Relaxed surfaces of Pd8Se (I4/mmm)

Miller indices refer to the conventional cell with roughly a = 8.4 Å, c = 4.0 Å. A slab's termination, or an adsorbate's site, needn't be the most stable one. Unless it was free, the lattice is the bulk crystal's, which may come from another functional.

A (211) slab with O added as an adsorbate (1 O, 64 Pd and 8 Se atoms), relaxed in RPBE with the first 39 atoms held:
73
Lattice="8.4853 0 0 2.836 12.3133 0 0 0 25.2911" pbc="T T F"
Pd 5.717 0.054 5.981
Pd 7.071 6.144 6.046
Se 3.184 0.131 6.342
Se 8.213 0.115 6.33
Se 4.398 6.257 6.401
Pd 1.545 2.056 6.922
Pd 4.305 2.256 6.94
Pd 7.109 2.328 6.857
Pd 8.536 8.338 6.906
Pd 2.938 8.204 6.978
Pd 5.698 8.328 6.958
Pd 4.307 10.723 7.589
Pd 8.561 4.511 7.707
Pd 2.87 4.569 7.653
Pd 9.945 10.585 7.678
Pd 7.103 10.683 7.711
Pd 5.657 4.572 7.757
Pd 8.5 0.618 8.719
Pd 9.936 6.724 8.655
Pd 5.644 0.633 8.757
Pd 7.108 6.784 8.758
Pd 1.425 2.919 9.561
Pd 4.254 2.928 9.558
Pd 7.083 2.919 9.56
Pd 2.843 9.075 9.561
Pd 5.672 9.085 9.558
Pd 8.501 9.075 9.56
Pd 2.843 5.187 10.478
Pd 5.672 5.178 10.48
Pd 8.501 5.187 10.478
Pd 4.261 11.344 10.478
Pd 7.09 11.334 10.48
Pd 9.919 11.344 10.478
Pd 2.836 1.301 11.402
Se 5.672 1.299 11.396
Pd 8.507 1.298 11.389
Pd 4.254 7.458 11.402
Se 7.09 7.456 11.396
Pd 9.925 7.454 11.389
Pd 1.392 3.514 12.323
Pd 7.095 3.51 12.25
Pd 4.204 3.562 12.271
Pd 2.816 9.701 12.328
Pd 8.517 9.692 12.277
Pd 5.622 9.775 12.302
Pd 5.635 5.732 13.189
Pd 2.782 5.801 13.232
Pd 8.504 5.779 13.155
Pd 9.91 11.932 13.187
Pd 7.04 11.951 13.208
Pd 4.184 12.03 13.271
Pd 7.064 8.06 13.945
Pd 5.61 1.925 13.988
Pd 2.77 1.968 14.143
Pd 4.242 8.073 14.062
Pd 7.102 4.139 14.935
Pd 8.48 10.316 15.003
Pd 1.386 4.143 15.118
Pd 4.159 4.175 15.053
Pd 5.615 10.393 15.1
Pd 2.759 10.258 15.171
Pd 7.052 0.391 15.767
Pd 8.465 6.445 15.77
Pd 4.3 0.45 15.911
Pd 5.664 6.304 15.896
Pd 2.738 6.613 15.881
Pd 1.26 0.547 16.032
Se 8.294 2.517 16.397
Se 9.602 8.577 16.383
Se 4.549 8.424 16.471
Pd 5.711 2.62 16.704
Pd 7.059 8.592 16.729
O 5.631 11.758 16.677

A (211) slab with O added as an adsorbate (1 O, 64 Pd and 8 Se atoms), relaxed in RPBE with the first 39 atoms held:
73
Lattice="8.4853 0 0 2.836 12.3133 0 0 0 25.2911" pbc="T T F"
Pd 5.717 0.054 5.981
Pd 7.071 6.144 6.046
Se 3.184 0.131 6.342
Se 8.213 0.115 6.33
Se 4.398 6.257 6.401
Pd 1.545 2.056 6.922
Pd 4.305 2.256 6.94
Pd 7.109 2.328 6.857
Pd 8.536 8.338 6.906
Pd 2.938 8.204 6.978
Pd 5.698 8.328 6.958
Pd 4.307 10.723 7.589
Pd 8.561 4.511 7.707
Pd 2.87 4.569 7.653
Pd 9.945 10.585 7.678
Pd 7.103 10.683 7.711
Pd 5.657 4.572 7.757
Pd 8.5 0.618 8.719
Pd 9.936 6.724 8.655
Pd 5.644 0.633 8.757
Pd 7.108 6.784 8.758
Pd 1.425 2.919 9.561
Pd 4.254 2.928 9.558
Pd 7.083 2.919 9.56
Pd 2.843 9.075 9.561
Pd 5.672 9.085 9.558
Pd 8.501 9.075 9.56
Pd 2.843 5.187 10.478
Pd 5.672 5.178 10.48
Pd 8.501 5.187 10.478
Pd 4.261 11.344 10.478
Pd 7.09 11.334 10.48
Pd 9.919 11.344 10.478
Pd 2.836 1.301 11.402
Se 5.672 1.299 11.396
Pd 8.507 1.298 11.389
Pd 4.254 7.458 11.402
Se 7.09 7.456 11.396
Pd 9.925 7.454 11.389
Pd 1.442 3.547 12.321
Pd 4.237 3.582 12.271
Pd 7.101 3.556 12.257
Pd 2.836 9.672 12.342
Pd 5.653 9.729 12.276
Pd 8.544 9.678 12.287
Pd 2.801 5.842 13.237
Pd 5.66 5.786 13.189
Pd 8.526 5.81 13.157
Pd 7.098 11.914 13.193
Pd 9.963 11.881 13.245
Pd 4.253 11.985 13.263
Pd 5.653 1.904 13.972
Pd 7.094 8.078 13.998
Pd 8.527 1.928 14.104
Pd 4.259 8.082 14.121
Pd 2.869 1.955 14.179
Pd 4.179 4.213 15.044
Pd 7.069 4.218 14.988
Pd 8.497 10.272 15.033
Pd 1.425 4.193 15.13
Pd 5.726 10.319 15.15
O 4.154 11.578 15.251
Pd 2.719 10.139 15.416
Pd 4.314 0.267 15.833
Pd 8.489 6.462 15.788
Pd 7.056 0.297 15.915
Pd 5.682 6.328 15.932
Pd 2.771 6.585 15.929
Se 8.087 2.542 16.453
Se 9.628 8.529 16.492
Se 4.598 8.409 16.597
Pd 5.605 2.541 16.676
Pd 7.097 8.609 16.817

A (211) slab with O added as an adsorbate (1 O, 64 Pd and 8 Se atoms), relaxed in RPBE with the first 39 atoms held:
73
Lattice="8.4853 0 0 2.836 12.3133 0 0 0 25.2911" pbc="T T F"
Pd 5.717 0.054 5.981
Pd 7.071 6.144 6.046
Se 3.184 0.131 6.342
Se 8.213 0.115 6.33
Se 4.398 6.257 6.401
Pd 1.545 2.056 6.922
Pd 4.305 2.256 6.94
Pd 7.109 2.328 6.857
Pd 8.536 8.338 6.906
Pd 2.938 8.204 6.978
Pd 5.698 8.328 6.958
Pd 4.307 10.723 7.589
Pd 8.561 4.511 7.707
Pd 2.87 4.569 7.653
Pd 9.945 10.585 7.678
Pd 7.103 10.683 7.711
Pd 5.657 4.572 7.757
Pd 8.5 0.618 8.719
Pd 9.936 6.724 8.655
Pd 5.644 0.633 8.757
Pd 7.108 6.784 8.758
Pd 1.425 2.919 9.561
Pd 4.254 2.928 9.558
Pd 7.083 2.919 9.56
Pd 2.843 9.075 9.561
Pd 5.672 9.085 9.558
Pd 8.501 9.075 9.56
Pd 2.843 5.187 10.478
Pd 5.672 5.178 10.48
Pd 8.501 5.187 10.478
Pd 4.261 11.344 10.478
Pd 7.09 11.334 10.48
Pd 9.919 11.344 10.478
Pd 2.836 1.301 11.402
Se 5.672 1.299 11.396
Pd 8.507 1.298 11.389
Pd 4.254 7.458 11.402
Se 7.09 7.456 11.396
Pd 9.925 7.454 11.389
Pd 5.632 9.752 12.249
Pd 4.218 3.588 12.292
Pd 7.111 3.57 12.285
Pd 2.824 9.689 12.313
Pd 8.529 9.681 12.265
Pd 1.437 3.526 12.359
Pd 5.65 5.795 13.178
Pd 8.49 5.831 13.174
Pd 2.772 5.872 13.205
Pd 7.059 11.886 13.218
Pd 9.978 11.869 13.243
Pd 4.246 12.01 13.296
Pd 5.659 1.843 13.897
Pd 4.218 8.076 14.022
Pd 7.065 8.081 13.971
Pd 8.51 1.935 14.201
Pd 2.843 1.988 14.38
Pd 4.127 4.373 15.017
Pd 8.506 10.238 14.989
Pd 5.604 10.33 14.995
Pd 1.363 4.313 15.089
Pd 6.995 4.261 15.054
Pd 2.777 10.183 15.191
Pd 8.382 6.528 15.838
Pd 7.067 0.203 15.903
Pd 5.594 6.48 15.918
Pd 2.652 6.77 15.883
Pd 7.102 12.311 15.943
O 3.442 1.753 16.337
Pd 5.378 2.45 16.517
Se 7.84 2.483 16.546
Se 4.459 8.645 16.458
Se 9.498 8.604 16.571
Pd 6.983 8.75 16.815

A (211) slab (64 Pd and 8 Se atoms), relaxed in RPBE with the first 39 atoms held:
72
Lattice="8.4853 0 0 2.836 12.3133 0 0 0 25.2911" pbc="T T F"
Pd 5.717 0.054 5.981
Pd 7.071 6.144 6.046
Se 3.184 0.131 6.342
Se 8.213 0.115 6.33
Se 4.398 6.257 6.401
Pd 1.545 2.056 6.922
Pd 4.305 2.256 6.94
Pd 7.109 2.328 6.857
Pd 8.536 8.338 6.906
Pd 2.938 8.204 6.978
Pd 5.698 8.328 6.958
Pd 4.307 10.723 7.589
Pd 8.561 4.511 7.707
Pd 2.87 4.569 7.653
Pd 9.945 10.585 7.678
Pd 7.103 10.683 7.711
Pd 5.657 4.572 7.757
Pd 8.5 0.618 8.719
Pd 9.936 6.724 8.655
Pd 5.644 0.633 8.757
Pd 7.108 6.784 8.758
Pd 1.425 2.919 9.561
Pd 4.254 2.928 9.558
Pd 7.083 2.919 9.56
Pd 2.843 9.075 9.561
Pd 5.672 9.085 9.558
Pd 8.501 9.075 9.56
Pd 2.843 5.187 10.478
Pd 5.672 5.178 10.48
Pd 8.501 5.187 10.478
Pd 4.261 11.344 10.478
Pd 7.09 11.334 10.48
Pd 9.919 11.344 10.478
Pd 2.836 1.301 11.402
Se 5.672 1.299 11.396
Pd 8.507 1.298 11.389
Pd 4.254 7.458 11.402
Se 7.09 7.456 11.396
Pd 9.925 7.454 11.389
Pd 1.394 3.516 12.327
Pd 7.095 3.512 12.272
Pd 4.203 3.576 12.273
Pd 2.815 9.697 12.322
Pd 8.527 9.692 12.286
Pd 5.637 9.755 12.271
Pd 5.641 5.74 13.203
Pd 2.779 5.808 13.233
Pd 8.503 5.767 13.177
Pd 7.046 11.929 13.214
Pd 9.925 11.926 13.203
Pd 4.205 12 13.215
Pd 5.609 1.918 13.969
Pd 4.237 8.094 14.048
Pd 7.073 8.069 13.953
Pd 2.79 1.989 14.133
Pd 7.076 4.13 14.989
Pd 8.451 10.339 15.04
Pd 1.369 4.142 15.134
Pd 4.154 4.194 15.062
Pd 5.597 10.444 15.082
Pd 2.762 10.288 15.198
Pd 7.014 0.368 15.798
Pd 1.288 0.497 15.803
Pd 8.417 6.455 15.79
Pd 4.179 0.369 15.858
Pd 5.617 6.374 15.89
Pd 2.698 6.667 15.857
Se 8.309 2.443 16.373
Se 4.509 8.588 16.44
Se 9.541 8.579 16.409
Pd 5.647 2.556 16.69
Pd 7.007 8.654 16.746

A (211) slab with CO added as an adsorbate (1 C, 1 O, 64 Pd and 8 Se atoms), relaxed in RPBE with the first 39 atoms held:
74
Lattice="8.4853 0 0 2.836 12.3133 0 0 0 25.2911" pbc="T T F"
Pd 5.717 0.054 5.981
Pd 7.071 6.144 6.046
Se 3.184 0.131 6.342
Se 8.213 0.115 6.33
Se 4.398 6.257 6.401
Pd 1.545 2.056 6.922
Pd 4.305 2.256 6.94
Pd 7.109 2.328 6.857
Pd 8.536 8.338 6.906
Pd 2.938 8.204 6.978
Pd 5.698 8.328 6.958
Pd 4.307 10.723 7.589
Pd 8.561 4.511 7.707
Pd 2.87 4.569 7.653
Pd 9.945 10.585 7.678
Pd 7.103 10.683 7.711
Pd 5.657 4.572 7.757
Pd 8.5 0.618 8.719
Pd 9.936 6.724 8.655
Pd 5.644 0.633 8.757
Pd 7.108 6.784 8.758
Pd 1.425 2.919 9.561
Pd 4.254 2.928 9.558
Pd 7.083 2.919 9.56
Pd 2.843 9.075 9.561
Pd 5.672 9.085 9.558
Pd 8.501 9.075 9.56
Pd 2.843 5.187 10.478
Pd 5.672 5.178 10.48
Pd 8.501 5.187 10.478
Pd 4.261 11.344 10.478
Pd 7.09 11.334 10.48
Pd 9.919 11.344 10.478
Pd 2.836 1.301 11.402
Se 5.672 1.299 11.396
Pd 8.507 1.298 11.389
Pd 4.254 7.458 11.402
Se 7.09 7.456 11.396
Pd 9.925 7.454 11.389
Pd 1.449 3.556 12.316
Pd 4.254 3.586 12.275
Pd 7.117 3.588 12.284
Pd 2.876 9.703 12.313
Pd 5.7 9.698 12.328
Pd 8.495 9.685 12.318
Pd 2.824 5.808 13.227
Pd 5.691 5.848 13.183
Pd 8.525 5.835 13.22
Pd 7.114 11.94 13.236
Pd 4.287 11.955 13.228
Pd 9.97 11.894 13.26
Pd 5.683 1.941 14.005
Pd 8.531 1.953 14.089
Pd 9.942 8.123 14.068
Pd 2.897 1.987 14.18
Pd 4.291 8.134 14.168
Pd 7.065 8.121 14.306
Pd 4.234 4.228 15.091
Pd 7.099 4.302 15.091
Pd 1.441 4.168 15.185
Pd 8.526 10.333 15.185
Pd 5.704 10.411 15.189
Pd 2.913 10.316 15.31
Se 5.496 6.387 15.618
Pd 7.087 0.327 15.929
Pd 4.318 0.358 15.888
Pd 1.457 0.378 15.986
Pd 2.874 6.525 15.968
Pd 8.571 6.511 15.969
Se 8.288 2.516 16.485
Se 9.849 8.579 16.473
Pd 5.719 2.545 16.729
C 4.427 10.777 16.744
O 4.477 10.431 17.882

A (001) slab (48 Pd and 6 Se atoms), relaxed in r2SCAN with the first 18 atoms held:
54
Lattice="8.3298 0 0 0 8.3298 0 0 0 24.1132" pbc="T T F"
Se 0 0 11.073
Pd 2.779 0 11.073
Pd 5.551 0 11.073
Pd 0 2.779 11.073
Pd 2.769 2.769 11.073
Pd 5.561 2.769 11.073
Pd 0 5.551 11.073
Pd 2.769 5.561 11.073
Pd 5.561 5.561 11.073
Pd 1.396 1.396 13.04
Pd 4.165 1.386 13.04
Pd 6.934 1.396 13.04
Pd 1.386 4.165 13.04
Se 4.165 4.165 13.04
Pd 6.944 4.165 13.04
Pd 1.396 6.934 13.04
Pd 4.165 6.944 13.04
Pd 6.934 6.934 13.04
Pd 2.737 2.737 7.088
Pd 5.593 2.737 7.088
Pd 2.737 5.593 7.088
Pd 5.593 5.593 7.088
Pd 2.8 0 7.177
Pd 5.53 0 7.177
Pd 0 2.8 7.177
Pd 0 5.53 7.177
Se 0 0 7.331
Se 4.165 4.165 8.446
Pd 1.397 1.397 9.116
Pd 4.165 1.406 9.123
Pd 6.932 1.397 9.116
Pd 1.406 4.165 9.123
Pd 6.924 4.165 9.123
Pd 1.397 6.932 9.116
Pd 4.165 6.924 9.123
Pd 6.932 6.932 9.116
Pd 2.759 0 14.991
Pd 5.571 0 14.991
Pd 0 2.759 14.991
Pd 2.768 2.768 14.997
Pd 5.562 2.768 14.997
Pd 0 5.571 14.991
Pd 2.768 5.562 14.997
Pd 5.562 5.562 14.997
Se 0 0 15.667
Se 4.165 4.165 16.782
Pd 4.165 1.365 16.936
Pd 1.365 4.165 16.936
Pd 6.965 4.165 16.936
Pd 4.165 6.965 16.936
Pd 1.428 1.428 17.025
Pd 6.902 1.428 17.025
Pd 1.428 6.902 17.025
Pd 6.902 6.902 17.025

A (211) slab (64 Pd and 8 Se atoms), relaxed in r2SCAN with the first 30 atoms held:
72
Lattice="8.3368 0 0 2.7836 12.1034 0 0 0 25.0987" pbc="T T F"
Pd 1.395 2.87 10.747
Pd 4.175 2.879 10.744
Pd 6.956 2.869 10.745
Pd 2.787 8.922 10.747
Pd 5.567 8.93 10.744
Pd 8.347 8.921 10.745
Pd 2.787 5.096 11.65
Pd 8.347 5.096 11.647
Pd 4.179 11.148 11.65
Pd 9.739 11.147 11.647
Pd 5.567 5.087 11.65
Pd 6.959 11.139 11.65
Se 5.567 1.276 12.549
Pd 8.354 1.274 12.542
Se 6.959 7.328 12.549
Pd 9.746 7.326 12.542
Pd 2.781 1.278 12.557
Pd 4.172 7.33 12.557
Pd 1.402 3.507 13.449
Pd 6.959 3.517 13.448
Pd 2.794 9.559 13.449
Pd 8.351 9.568 13.448
Pd 4.179 3.508 13.452
Pd 5.571 9.56 13.452
Pd 2.794 5.734 14.352
Pd 5.571 5.734 14.354
Pd 8.351 5.725 14.355
Pd 4.186 11.785 14.352
Pd 6.962 11.786 14.354
Pd 9.743 11.777 14.355
Pd 5.612 0.061 7.259
Pd 6.99 6.048 7.346
Se 3.113 0.132 7.619
Se 8.066 0.113 7.559
Se 4.313 6.161 7.663
Pd 6.991 2.305 8.094
Pd 8.405 8.198 8.148
Pd 1.528 2.036 8.175
Pd 4.241 2.236 8.178
Pd 2.899 8.087 8.226
Pd 5.615 8.201 8.194
Pd 4.243 10.549 8.824
Pd 8.428 4.432 8.93
Pd 2.824 4.493 8.885
Pd 9.776 10.402 8.905
Pd 6.992 10.494 8.942
Pd 5.568 4.495 8.985
Pd 8.358 0.608 9.921
Pd 9.771 6.605 9.851
Pd 5.543 0.627 9.969
Pd 6.977 6.677 9.983
Pd 5.549 1.927 15.115
Pd 6.983 7.977 15.13
Pd 2.755 1.999 15.248
Pd 4.168 7.996 15.177
Pd 6.958 4.108 16.113
Pd 1.365 4.111 16.214
Pd 4.098 4.172 16.168
Pd 8.318 10.213 16.157
Pd 5.533 10.305 16.194
Pd 2.73 10.158 16.275
Pd 6.911 0.403 16.905
Pd 1.291 0.517 16.873
Pd 8.285 6.368 16.921
Pd 2.661 6.567 16.924
Pd 4.121 0.406 16.951
Pd 5.535 6.299 17.005
Se 8.213 2.443 17.436
Se 4.46 8.491 17.54
Se 9.413 8.472 17.48
Pd 5.536 2.556 17.753
Pd 6.914 8.542 17.84

A (310) slab (64 Pd and 8 Se atoms), relaxed in r2SCAN with the first 30 atoms held:
72
Lattice="7.8666 0 0 1.9666 13.1705 0 0 0 24.8164" pbc="T T F"
Pd 3.933 12.288 10.642
Pd 7.867 12.288 10.642
Pd 3.933 3.502 10.657
Pd 7.867 3.502 10.657
Pd 1.967 7.905 10.653
Pd 5.9 7.905 10.653
Pd 1.967 1.766 11.525
Pd 5.9 1.766 11.525
Pd 3.933 6.151 11.54
Pd 7.867 6.151 11.54
Pd 1.967 10.534 11.529
Pd 5.9 10.534 11.529
Se 0 0 12.408
Se 3.933 0 12.408
Pd 1.967 4.389 12.411
Pd 5.9 4.389 12.411
Pd 3.933 8.781 12.406
Pd 7.867 8.781 12.406
Pd 3.933 2.637 13.287
Pd 7.867 2.637 13.287
Pd 1.967 7.019 13.276
Pd 5.9 7.019 13.276
Pd 3.933 11.405 13.291
Pd 7.867 11.405 13.291
Pd 1.967 0.883 14.174
Pd 5.9 0.883 14.174
Pd 3.933 5.266 14.163
Pd 7.867 5.266 14.163
Pd 1.967 9.668 14.159
Pd 5.9 9.668 14.159
Pd 3.948 1.841 7.394
Pd 7.846 1.812 7.397
Se 5.9 6.307 7.625
Se 7.882 10.673 7.612
Pd 5.885 0.004 8.028
Pd 1.979 0.221 8.111
Pd 7.484 4.447 8.09
Pd 4.308 4.484 8.124
Se 1.966 5.424 8.12
Pd 5.957 8.761 8.069
Pd 1.909 8.873 8.087
Pd 2.062 11.515 8.828
Pd 5.807 11.453 8.811
Pd 1.965 3.04 8.865
Pd 3.841 7.045 8.932
Pd 7.981 6.959 8.948
Pd 5.894 2.558 9.01
Pd 3.928 9.692 9.733
Pd 7.861 9.682 9.842
Pd 3.905 0.871 9.875
Pd 7.897 0.88 9.875
Pd 1.995 12.299 14.941
Pd 5.869 12.291 14.941
Pd 5.905 3.489 14.975
Pd 1.972 3.478 15.083
Pd 7.872 10.612 15.807
Pd 2.059 6.125 15.884
Pd 5.786 6.211 15.869
Pd 3.838 1.656 15.989
Pd 7.96 1.717 16.005
Pd 3.935 10.13 15.952
Pd 3.991 4.297 16.73
Pd 7.809 4.41 16.747
Se 3.934 7.747 16.696
Pd 1.592 8.686 16.693
Pd 6.282 8.723 16.726
Pd 3.921 12.949 16.706
Pd 7.881 13.166 16.788
Se 5.885 2.498 17.205
Se 7.866 6.864 17.191
Pd 1.952 11.33 17.422
Pd 5.92 11.358 17.419

A (301) slab (40 Pd and 5 Se atoms), relaxed in r2SCAN with the first 9 atoms held:
45
Lattice="8.3298 0 0 4.1649 7.2219 0 0 0 23.366" pbc="T T F"
Se 0 0 11.683
Pd 2.779 0 11.683
Pd 5.551 0 11.683
Pd 1.396 2.412 11.677
Pd 4.165 2.406 11.685
Pd 6.934 2.412 11.677
Pd 5.561 4.81 11.689
Pd 8.33 4.816 11.681
Pd 11.099 4.81 11.689
Pd 4.165 5.742 6.9
Pd 2.747 3.304 7.119
Pd 5.582 3.304 7.119
Pd 6.932 5.658 7.111
Pd 9.727 5.658 7.111
Pd 1.37 0.888 7.151
Pd 6.96 0.888 7.151
Pd 8.33 3.257 7.186
Se 4.165 0.535 7.41
Se 4.165 4.359 8.871
Pd 2.781 1.604 9.399
Pd 5.549 1.604 9.399
Pd 8.33 1.622 9.445
Pd 6.932 4.006 9.445
Pd 9.728 4.006 9.445
Pd 5.551 6.41 9.398
Pd 11.109 6.41 9.398
Pd 8.33 6.377 9.455
Pd 4.165 0.845 13.911
Pd 2.767 3.216 13.921
Pd 5.563 3.216 13.921
Pd 4.165 5.6 13.921
Pd 1.386 0.812 13.968
Pd 6.944 0.812 13.968
Pd 6.946 5.618 13.967
Pd 9.714 5.618 13.967
Se 8.33 2.862 14.495
Se 8.33 6.687 15.956
Pd 6.912 3.918 16.247
Pd 9.747 3.918 16.247
Pd 4.165 3.965 16.18
Pd 5.535 6.334 16.215
Pd 11.125 6.334 16.215
Pd 2.767 1.564 16.255
Pd 5.563 1.564 16.255
Pd 8.33 1.48 16.466

A (211) slab (32 Pd and 4 Se atoms), relaxed in r2SCAN with the first 12 atoms held:
36
Lattice="6.2097 0 0 -1.8686 8.1247 0 0 0 24.2072" pbc="T T F"
Pd 0.618 4.423 10.748
Pd 1.25 1.716 10.751
Pd -0.005 7.129 10.75
Pd 4.341 5.286 11.643
Se 4.964 2.57 11.65
Pd 3.718 7.978 11.658
Pd 2.469 3.424 12.549
Pd 3.1 0.716 12.553
Pd 1.854 6.136 12.55
Pd 0.618 1.574 13.455
Pd 0.004 4.285 13.456
Pd -0.627 6.993 13.453
Se 0.492 0.14 6.93
Pd 3.729 3.713 7.321
Pd 4.468 1.028 7.369
Pd 3.211 6.49 7.373
Pd 1.84 1.869 8.021
Pd 0.595 7.299 8.033
Pd 1.302 4.62 8.07
Pd -0.552 2.751 8.982
Pd -1.165 5.441 8.955
Pd 3.727 0.863 9.898
Pd 3.112 3.57 9.895
Pd 2.487 6.307 9.9
Pd 3.081 7.851 14.302
Pd 4.324 2.444 14.357
Se 4.13 4.907 14.747
Pd 2.426 0.547 15.282
Pd 1.809 3.235 15.265
Pd 1.203 5.996 15.345
Pd 0.038 1.428 16.172
Pd -1.298 6.83 16.202
Pd -0.484 4.105 16.372
Se 2.558 7.909 16.696
Pd 3.741 2.227 16.996
Pd 3.099 4.854 16.971

A (110) slab (32 Pd and 4 Se atoms), relaxed in r2SCAN with the first 18 atoms held:
36
Lattice="3.9333 0 0 0 11.7801 0 0 0 26.0601" pbc="T T F"
Pd 1.967 0 11.056
Pd 0 1.965 11.065
Pd 1.967 3.925 11.065
Pd 0 5.89 11.056
Pd 1.967 7.855 11.065
Pd 0 9.815 11.065
Se 0 0 13.03
Pd 1.967 1.974 13.03
Pd 0 3.916 13.03
Se 1.967 5.89 13.03
Pd 0 7.864 13.03
Pd 1.967 9.806 13.03
Pd 1.967 0 15.004
Pd 0 1.965 14.995
Pd 1.967 3.925 14.995
Pd 0 5.89 15.004
Pd 1.967 7.855 14.995
Pd 0 9.815 14.995
Pd 0 1.952 7.256
Pd 1.967 3.842 7.262
Se 1.967 0.204 7.52
Pd 1.967 9.741 9.034
Pd 0 4.022 9.108
Pd 1.967 5.945 9.078
Pd 0 7.846 9.126
Pd 0 11.653 9.094
Pd 1.967 1.983 9.204
Pd 1.967 1.956 16.934
Pd 0 7.873 16.856
Pd 0 0.055 16.982
Pd 0 3.851 17.027
Pd 1.967 5.763 16.966
Pd 1.967 9.912 16.952
Se 0 6.094 18.54
Pd 1.967 7.842 18.804
Pd 0 9.732 18.798

A (110) slab (16 Pd and 2 Se atoms), relaxed in r2SCAN with the first 6 atoms held:
18
Lattice="3.9333 0 0 1.9666 5.89 0 0 0 24.0949" pbc="T T F"
Se 0 0 11.065
Pd 1.967 1.974 11.065
Pd 3.933 3.916 11.065
Pd 1.967 0 13.039
Pd 3.933 1.965 13.03
Pd 1.967 3.925 13.03
Pd 0 0 7.191
Pd 1.967 1.974 7.206
Pd 3.933 3.917 7.206
Pd 1.967 0 9.119
Pd 3.933 1.955 9.125
Pd 1.967 3.935 9.125
Pd 0 0 14.978
Pd 1.967 1.974 15.006
Pd 3.933 3.916 15.006
Se 1.967 0 16.671
Pd 3.933 1.957 16.982
Pd 1.967 3.933 16.982

A (111) slab (56 Pd and 7 Se atoms), relaxed in r2SCAN with the first 21 atoms held:
63
Lattice="9.2117 0 0 -1.6795 9.0573 0 0 0 25.1813" pbc="T T F"
Pd 0.423 2.216 10.955
Se 2.926 5.227 10.955
Pd 5.43 8.238 10.955
Pd 5.019 0.931 11.499
Pd 7.532 3.953 11.499
Pd 0.824 6.975 11.494
Pd 2.926 2.671 12.047
Pd 5.439 5.693 12.047
Pd -1.257 8.706 12.052
Se 7.532 1.397 12.591
Pd 0.824 4.407 12.591
Pd 3.349 7.443 12.591
Pd 2.926 0.122 13.135
Pd 5.43 3.145 13.13
Pd 7.946 6.158 13.135
Pd 0.834 1.863 13.682
Pd 3.349 4.876 13.687
Pd 5.853 7.898 13.682
Pd 5.43 0.577 14.226
Pd 7.955 3.613 14.226
Se 1.247 6.624 14.226
Se 8.65 0.467 7.11
Pd 6.543 2.219 7.316
Pd -0.002 5.197 7.32
Pd 2.422 8.112 7.32
Pd 1.767 0.624 7.835
Pd 7.241 7.206 7.835
Se 4.64 3.802 8.01
Pd -0.115 2.589 8.245
Pd 2.564 5.529 8.176
Pd 4.966 8.699 8.245
Pd 4.477 1.25 8.767
Pd 7.119 4.428 8.767
Pd 0.468 7.271 8.874
Pd 2.423 2.962 9.173
Pd 5.062 6.135 9.173
Pd 0.446 4.734 9.906
Pd 2.959 7.755 9.906
Pd 7.122 1.737 9.967
Pd 2.476 0.457 10.426
Pd 4.996 3.506 10.401
Pd 7.534 6.54 10.426
Pd 3.377 2.337 14.755
Pd 5.851 5.311 14.755
Pd -0.823 8.345 14.78
Pd 7.942 1.056 15.214
Pd 1.215 4.095 15.275
Pd 3.727 7.116 15.275
Pd -0.889 5.715 16.008
Pd 1.751 8.889 16.008
Pd 3.705 4.579 16.307
Pd 1.376 1.543 16.414
Pd 6.266 7.423 16.414
Pd 5.968 0.204 16.936
Pd 8.419 3.152 16.936
Pd 1.61 6.322 17.005
Se -0.467 8.049 17.172
Pd 4.086 2.169 17.346
Pd 6.144 4.645 17.346
Pd 8.521 0.574 17.866
Pd 1.752 3.739 17.861
Pd 4.175 6.654 17.861
Se 6.414 2.326 18.071
